Relaxed structures: Y8P4TeSe3

Hydrostatic pressure was applied to Y8P4TeSe3. The atoms and the lattice relaxed at each pressure.

Y8P4TeSe3 (Imm2), relaxed in SG4 (VASP):
{"group": "Imm2", "cell": {"a": 3.968, "b": 27.316, "c": 6.868}, "sites": [["P", "4d", 0, 0.1256, 0.9996], ["P", "4d", 0, 0.3721, 0.0004], ["Se", "2a", 0, 0, 0.665], ["Se", "4d", 0, 0.2496, 0.3335], ["Te", "2b", 0, 0.5, 0.6682], ["Y", "4d", 0, 0.0725, 0.3416], ["Y", "4d", 0, 0.1822, 0.6691], ["Y", "4d", 0, 0.3184, 0.664], ["Y", "4d", 0, 0.4294, 0.3253]]}

Y8P4TeSe3 (Imm2), at 0.5 GPa, relaxed in r2SCAN (VASP):
{"group": "Imm2", "cell": {"a": 4.022, "b": 27.535, "c": 6.964}, "sites": [["P", "4d", 0, 0.1258, 0.0004], ["P", "4d", 0, 0.3722, 0.9996], ["Se", "2a", 0, 0, 0.3349], ["Se", "4d", 0, 0.2497, 0.6664], ["Te", "2b", 0, 0.5, 0.3321], ["Y", "4d", 0, 0.0726, 0.6585], ["Y", "4d", 0, 0.182, 0.3312], ["Y", "4d", 0, 0.3186, 0.3358], ["Y", "4d", 0, 0.4291, 0.6746]]}

Y8P4TeSe3 (Imm2), at 0.5 GPa, relaxed in PBEsol (VASP):
{"group": "Imm2", "cell": {"a": 3.968, "b": 27.274, "c": 6.869}, "sites": [["P", "4d", 0, 0.1256, 0.0004], ["P", "4d", 0, 0.3721, 0.9996], ["Se", "2a", 0, 0, 0.3349], ["Se", "4d", 0, 0.2496, 0.6665], ["Te", "2b", 0, 0.5, 0.3319], ["Y", "4d", 0, 0.0724, 0.6584], ["Y", "4d", 0, 0.1823, 0.3309], ["Y", "4d", 0, 0.3183, 0.336], ["Y", "4d", 0, 0.4294, 0.6747]]}

Y8P4TeSe3 (Imm2), at 0.5 GPa, relaxed in SG4 (VASP):
{"group": "Imm2", "cell": {"a": 3.959, "b": 27.273, "c": 6.854}, "sites": [["P", "4d", 0, 0.1256, 0.0004], ["P", "4d", 0, 0.3721, 0.9996], ["Se", "2a", 0, 0, 0.3349], ["Se", "4d", 0, 0.2496, 0.6665], ["Te", "2b", 0, 0.5, 0.3319], ["Y", "4d", 0, 0.0725, 0.6584], ["Y", "4d", 0, 0.1823, 0.3309], ["Y", "4d", 0, 0.3183, 0.3361], ["Y", "4d", 0, 0.4294, 0.6748]]}

Y8P4TeSe3 (Imm2), at 1 GPa, relaxed in r2SCAN (VASP):
{"group": "Imm2", "cell": {"a": 4.014, "b": 27.488, "c": 6.95}, "sites": [["P", "4d", 0, 0.1257, 0.0004], ["P", "4d", 0, 0.3722, 0.9996], ["Se", "2a", 0, 0, 0.3349], ["Se", "4d", 0, 0.2497, 0.6664], ["Te", "2b", 0, 0.5, 0.3321], ["Y", "4d", 0, 0.0726, 0.6585], ["Y", "4d", 0, 0.182, 0.3312], ["Y", "4d", 0, 0.3185, 0.3358], ["Y", "4d", 0, 0.4292, 0.6746]]}

Y8P4TeSe3 (Imm2), at 1 GPa, relaxed in PBEsol (VASP):
{"group": "Imm2", "cell": {"a": 3.96, "b": 27.231, "c": 6.854}, "sites": [["P", "4d", 0, 0.1256, 0.0004], ["P", "4d", 0, 0.3721, 0.9996], ["Se", "2a", 0, 0, 0.3349], ["Se", "4d", 0, 0.2496, 0.6665], ["Te", "2b", 0, 0.5, 0.3319], ["Y", "4d", 0, 0.0724, 0.6584], ["Y", "4d", 0, 0.1823, 0.3309], ["Y", "4d", 0, 0.3183, 0.3361], ["Y", "4d", 0, 0.4294, 0.6748]]}

Y8P4TeSe3 (Imm2), at 1 GPa, relaxed in SG4 (VASP):
{"group": "Imm2", "cell": {"a": 3.951, "b": 27.231, "c": 6.84}, "sites": [["P", "4d", 0, 0.1256, 0.0004], ["P", "4d", 0, 0.372, 0.9996], ["Se", "2a", 0, 0, 0.3349], ["Se", "4d", 0, 0.2496, 0.6665], ["Te", "2b", 0, 0.5, 0.3319], ["Y", "4d", 0, 0.0724, 0.6584], ["Y", "4d", 0, 0.1823, 0.3309], ["Y", "4d", 0, 0.3183, 0.3361], ["Y", "4d", 0, 0.4295, 0.6748]]}

Y8P4TeSe3 (Imm2), at 2 GPa, relaxed in r2SCAN (VASP):
{"group": "Imm2", "cell": {"a": 3.998, "b": 27.4, "c": 6.922}, "sites": [["P", "4d", 0, 0.1257, 0.0004], ["P", "4d", 0, 0.3721, 0.9996], ["Se", "2a", 0, 0, 0.3348], ["Se", "4d", 0, 0.2497, 0.6665], ["Te", "2b", 0, 0.5, 0.332], ["Y", "4d", 0, 0.0725, 0.6584], ["Y", "4d", 0, 0.1821, 0.3311], ["Y", "4d", 0, 0.3184, 0.3358], ["Y", "4d", 0, 0.4292, 0.6747]]}

Y8P4TeSe3 (Imm2), at 2 GPa, relaxed in PBEsol (VASP):
{"group": "Imm2", "cell": {"a": 3.944, "b": 27.149, "c": 6.827}, "sites": [["P", "4d", 0, 0.1256, 0.0004], ["P", "4d", 0, 0.372, 0.9996], ["Se", "2a", 0, 0, 0.3349], ["Se", "4d", 0, 0.2496, 0.6665], ["Te", "2b", 0, 0.5, 0.3319], ["Y", "4d", 0, 0.0724, 0.6583], ["Y", "4d", 0, 0.1824, 0.3309], ["Y", "4d", 0, 0.3182, 0.3361], ["Y", "4d", 0, 0.4295, 0.6748]]}

Y8P4TeSe3 (Imm2), at 2 GPa, relaxed in SG4 (VASP):
{"group": "Imm2", "cell": {"a": 3.936, "b": 27.15, "c": 6.812}, "sites": [["P", "4d", 0, 0.1255, 0.0004], ["P", "4d", 0, 0.372, 0.9996], ["Se", "2a", 0, 0, 0.3349], ["Se", "4d", 0, 0.2496, 0.6665], ["Te", "2b", 0, 0.5, 0.3318], ["Y", "4d", 0, 0.0724, 0.6583], ["Y", "4d", 0, 0.1824, 0.3308], ["Y", "4d", 0, 0.3182, 0.3362], ["Y", "4d", 0, 0.4295, 0.6748]]}
